Relaxed structures: Pnma ThS2(011) on Fd-3m C(110)

1 cell of ThS2(011) on 8 of C(110), with [100] along [001]; the film is strained by +4.5% and −2.1% in the plane and −1.1% along its normal. The learned potential PET-MAD placed the film on the substrate, for up to three pairs of terminations. DFT then relaxed up to 6 Å on each side of the interface, with the rest of the substrate held and the rest of the film rigid, and the same atoms of each slab alone.

The interface (176 C, 16 H, 48 S and 24 Th atoms), relaxed in r2SCAN+rVV10:
264
Lattice="0 7.1176 0 -10.0658 0 0 0 0 50.4" pbc="T T F"
H -7.551 1.197 7.006
H -5.034 1.197 7.006
H -2.518 1.197 7.006
H -0.001 1.197 7.006
H -8.808 3.25 7.006
H -6.292 3.25 7.006
H -3.775 3.25 7.006
H -1.259 3.25 7.006
H -7.551 4.755 7.006
H -5.034 4.755 7.006
H -2.518 4.755 7.006
H -0.001 4.755 7.006
H -8.808 6.809 7.006
H -6.292 6.809 7.006
H -3.775 6.809 7.006
H -1.259 6.809 7.006
C -7.55 1.797 7.917
C -5.033 1.797 7.917
C -2.517 1.797 7.917
C 0 1.797 7.917
C -8.808 2.65 7.917
C -6.291 2.65 7.917
C -3.775 2.65 7.917
C -1.258 2.65 7.917
C -7.55 5.356 7.917
C -5.033 5.356 7.917
C -2.517 5.356 7.917
C 0 5.356 7.917
C -8.808 6.209 7.917
C -6.291 6.209 7.917
C -3.775 6.209 7.917
C -1.258 6.209 7.917
C -8.808 0.003 9.145
C -6.292 0.003 9.145
C -3.775 0.003 9.145
C -1.259 0.003 9.145
C -7.55 0.886 9.146
C -5.033 0.886 9.146
C -2.517 0.886 9.146
C 0 0.886 9.146
C -8.808 3.561 9.145
C -6.292 3.561 9.145
C -3.775 3.561 9.145
C -1.259 3.561 9.145
C -7.55 4.444 9.146
C -5.033 4.444 9.146
C -2.517 4.444 9.146
C 0 4.444 9.146
C -7.549 1.778 10.402
C -5.033 1.778 10.402
C -2.516 1.778 10.402
C 0 1.778 10.402
C -8.808 2.669 10.401
C -6.292 2.669 10.401
C -3.775 2.669 10.401
C -1.259 2.669 10.401
C -7.549 5.337 10.402
C -5.033 5.337 10.402
C -2.516 5.337 10.402
C 0 5.337 10.402
C -8.808 6.228 10.401
C -6.292 6.228 10.401
C -3.775 6.228 10.401
C -1.259 6.228 10.401
C -8.808 0 11.656
C -6.291 0 11.656
C -3.775 0 11.656
C -1.258 0 11.656
C -7.549 0.89 11.656
C -5.033 0.89 11.656
C -2.517 0.89 11.656
C 0 0.89 11.656
C -8.808 3.559 11.656
C -6.291 3.559 11.656
C -3.775 3.559 11.656
C -1.258 3.559 11.656
C -7.549 4.449 11.656
C -5.033 4.449 11.656
C -2.517 4.449 11.656
C 0 4.449 11.656
C -7.549 1.779 12.914
C -5.033 1.779 12.914
C -2.517 1.779 12.914
C 0 1.779 12.914
C -8.808 2.669 12.914
C -6.291 2.669 12.914
C -3.775 2.669 12.914
C -1.258 2.669 12.914
C -7.549 5.338 12.914
C -5.033 5.338 12.914
C -2.517 5.338 12.914
C 0 5.338 12.914
C -8.808 6.228 12.914
C -6.291 6.228 12.914
C -3.775 6.228 12.914
C -1.258 6.228 12.914
C -8.808 0 14.172
C -6.291 0 14.172
C -3.775 0 14.172
C -1.258 0 14.172
C -7.549 0.89 14.172
C -5.033 0.89 14.172
C -2.517 0.89 14.172
C 0 0.89 14.172
C -8.808 3.559 14.172
C -6.291 3.559 14.172
C -3.775 3.559 14.172
C -1.258 3.559 14.172
C -7.549 4.449 14.172
C -5.033 4.449 14.172
C -2.517 4.449 14.172
C 0 4.449 14.172
C -7.549 1.779 15.431
C -5.033 1.779 15.431
C -2.517 1.779 15.431
C 0 1.779 15.431
C -8.808 2.669 15.431
C -6.291 2.669 15.431
C -3.775 2.669 15.431
C -1.258 2.669 15.431
C -7.549 5.338 15.431
C -5.033 5.338 15.431
C -2.517 5.338 15.431
C 0 5.338 15.431
C -8.808 6.228 15.431
C -6.291 6.228 15.431
C -3.775 6.228 15.431
C -1.258 6.228 15.431
C -8.808 0 16.689
C -6.291 0 16.689
C -3.775 0 16.689
C -1.258 0 16.689
C -7.549 0.89 16.689
C -5.033 0.89 16.689
C -2.517 0.89 16.689
C 0 0.89 16.689
C -8.808 3.559 16.689
C -6.291 3.559 16.689
C -3.775 3.559 16.689
C -1.258 3.559 16.689
C -7.549 4.449 16.689
C -5.033 4.449 16.689
C -2.517 4.449 16.689
C 0 4.449 16.689
C -7.552 1.785 17.921
C -8.809 2.672 17.939
C -7.542 5.324 17.944
C -2.523 5.334 17.946
C -8.813 6.213 17.929
C -6.284 6.217 17.937
C -3.775 6.226 17.948
C -1.262 6.226 17.935
C -10.063 1.797 17.954
C -5.034 1.785 17.954
C -2.51 1.799 17.954
C -6.294 2.661 17.968
C -3.776 2.665 17.954
C -1.25 2.684 17.952
C -5.035 5.32 17.956
C -0.002 5.337 17.952
C -7.557 0.857 19.12
C -8.811 0 19.15
C -6.285 0.027 19.179
C -3.771 0.064 19.225
C -1.254 0.073 19.21
C -10.058 0.888 19.223
C -5.033 0.902 19.227
C -2.509 0.927 19.223
C -3.774 3.524 19.239
C -8.801 3.588 19.235
C -1.252 3.586 19.234
C -7.548 4.417 19.232
C -2.519 4.41 19.211
C -10.058 4.453 19.243
C -6.317 3.513 19.282
C -5.037 4.37 19.27
C -1.258 6.16 20.228
C -8.836 2.572 20.326
C -2.507 5.433 20.333
C -5.019 5.453 20.331
C -3.774 6.15 20.277
C -6.278 6.17 20.297
C -7.645 1.674 20.353
C -0.001 1.919 20.426
C -7.508 5.361 20.383
C -8.753 6.226 20.386
C -5.036 1.704 20.535
C -2.452 1.835 20.495
C -3.795 2.604 20.516
C -1.228 2.721 20.475
C -0.024 5.449 20.459
C -6.351 2.45 20.567
S -8.169 0.359 21.671
S -3.818 3.669 22.015
S -2.165 0.897 22.097
S -6.746 2.817 22.37
Th -1.604 5.199 22.667
Th -6.381 5.455 22.712
Th -9.693 1.983 23.401
S -9.066 4.738 23.58
Th -4.48 1.71 23.723
S -3.966 6.119 23.895
S -7.207 0.367 24.737
S -2.133 3.245 24.768
S -0.798 7.044 25.156
S -5.846 3.783 25.327
S -9.017 2.647 26.128
S -3.965 1.035 26.358
Th -8.666 5.418 26.351
Th -3.63 5.374 26.528
Th -6.483 1.825 27.341
Th -1.466 1.85 27.349
S -1.097 4.641 27.557
S -6.123 6.143 27.563
S -9.251 0.223 28.495
S -4.222 3.412 28.499
S -7.863 3.799 29.074
S -2.838 6.993 29.078
S -5.974 1.074 30.011
S -0.932 2.578 30.017
Th -5.612 5.388 30.229
Th -0.566 5.369 30.224
Th -8.476 1.825 31.137
Th -3.459 1.85 31.145
S -3.09 4.641 31.353
S -8.117 6.143 31.359
S -1.179 0.223 32.291
S -6.215 3.412 32.295
S -9.856 3.799 32.87
S -4.832 6.993 32.874
S -7.968 1.074 33.807
S -2.925 2.578 33.813
Th -7.605 5.388 34.024
Th -2.559 5.369 34.02
Th -0.403 1.825 34.933
Th -5.452 1.85 34.941
S -5.083 4.641 35.149
S -0.044 6.143 35.155
S -3.172 0.223 36.087
S -8.208 3.412 36.091
S -1.784 3.799 36.666
S -6.825 6.993 36.669
S -9.961 1.074 37.603
S -4.918 2.578 37.609
Th -9.598 5.388 37.82
Th -4.553 5.369 37.816
Th -2.378 1.719 38.682
Th -7.414 1.925 38.682
S -7.098 4.713 38.925
S -2.067 6.055 38.939
S -5.187 0.271 39.889
S -0.159 3.379 39.894
S -8.803 0.049 40.316
S -3.771 3.597 40.322
S -1.81 0.793 41.447
S -6.842 2.861 41.438
Th -1.875 5.114 41.672
Th -6.901 5.653 41.66
Th -4.366 1.598 42.329
Th -9.394 2.054 42.328
S -9.331 4.75 42.94
S -4.3 6.015 42.942
S -7.225 0.579 43.49
S -2.204 3.071 43.495

The strained slab of Pnma ThS2(011) alone (48 S and 24 Th atoms), relaxed in r2SCAN+rVV10:
72
Lattice="0 7.1176 0 -10.0658 0 0 0 0 35.84" pbc="T T F"
S -3.712 4.194 6.988
S -8.747 6.656 6.993
S -1.642 1.231 7.554
S -6.678 2.501 7.555
Th -6.606 5.208 8.136
Th -1.571 5.641 8.136
Th -9.124 1.589 8.794
Th -4.09 2.142 8.783
S -9.177 4.37 9.018
S -4.144 6.476 9.012
S -7.233 0.071 10.152
S -2.204 3.659 10.15
S -5.804 3.87 10.587
S -0.774 6.978 10.59
S -3.907 1.191 11.528
S -8.941 2.537 11.542
Th -8.653 5.326 11.771
Th -3.621 5.524 11.771
Th -6.444 1.856 12.676
Th -1.427 1.88 12.684
S -1.058 4.671 12.892
S -6.085 6.173 12.898
S -9.213 0.253 13.831
S -4.183 3.443 13.834
S -7.824 3.83 14.409
S -2.8 7.023 14.413
S -5.936 1.104 15.346
S -0.893 2.608 15.352
Th -5.573 5.418 15.564
Th -0.527 5.399 15.56
Th -8.437 1.856 16.472
Th -3.42 1.88 16.48
S -3.051 4.671 16.688
S -8.078 6.173 16.694
S -1.14 0.253 17.627
S -6.176 3.443 17.63
S -9.817 3.83 18.205
S -4.793 7.023 18.209
S -7.929 1.104 19.142
S -2.886 2.608 19.148
Th -7.566 5.418 19.36
Th -2.521 5.399 19.356
Th -5.414 1.88 20.276
Th -0.364 1.856 20.268
S -5.044 4.671 20.484
S -0.005 6.173 20.49
S -3.133 0.253 21.422
S -8.169 3.443 21.426
S -1.745 3.83 22.001
S -6.786 7.023 22.005
S -9.922 1.104 22.938
S -4.879 2.608 22.944
Th -9.559 5.418 23.156
Th -4.514 5.399 23.152
Th -2.339 1.749 24.018
Th -7.375 1.956 24.017
S -7.06 4.743 24.26
S -2.028 6.085 24.274
S -5.149 0.301 25.224
S -0.12 3.409 25.23
S -8.765 0.079 25.652
S -3.732 3.627 25.658
S -1.771 0.823 26.782
S -6.803 2.892 26.773
Th -1.837 5.144 27.007
Th -6.862 5.683 26.995
Th -4.327 1.628 27.664
Th -9.355 2.084 27.663
S -9.292 4.78 28.275
S -4.261 6.045 28.277
S -7.186 0.609 28.825
S -2.166 3.102 28.83
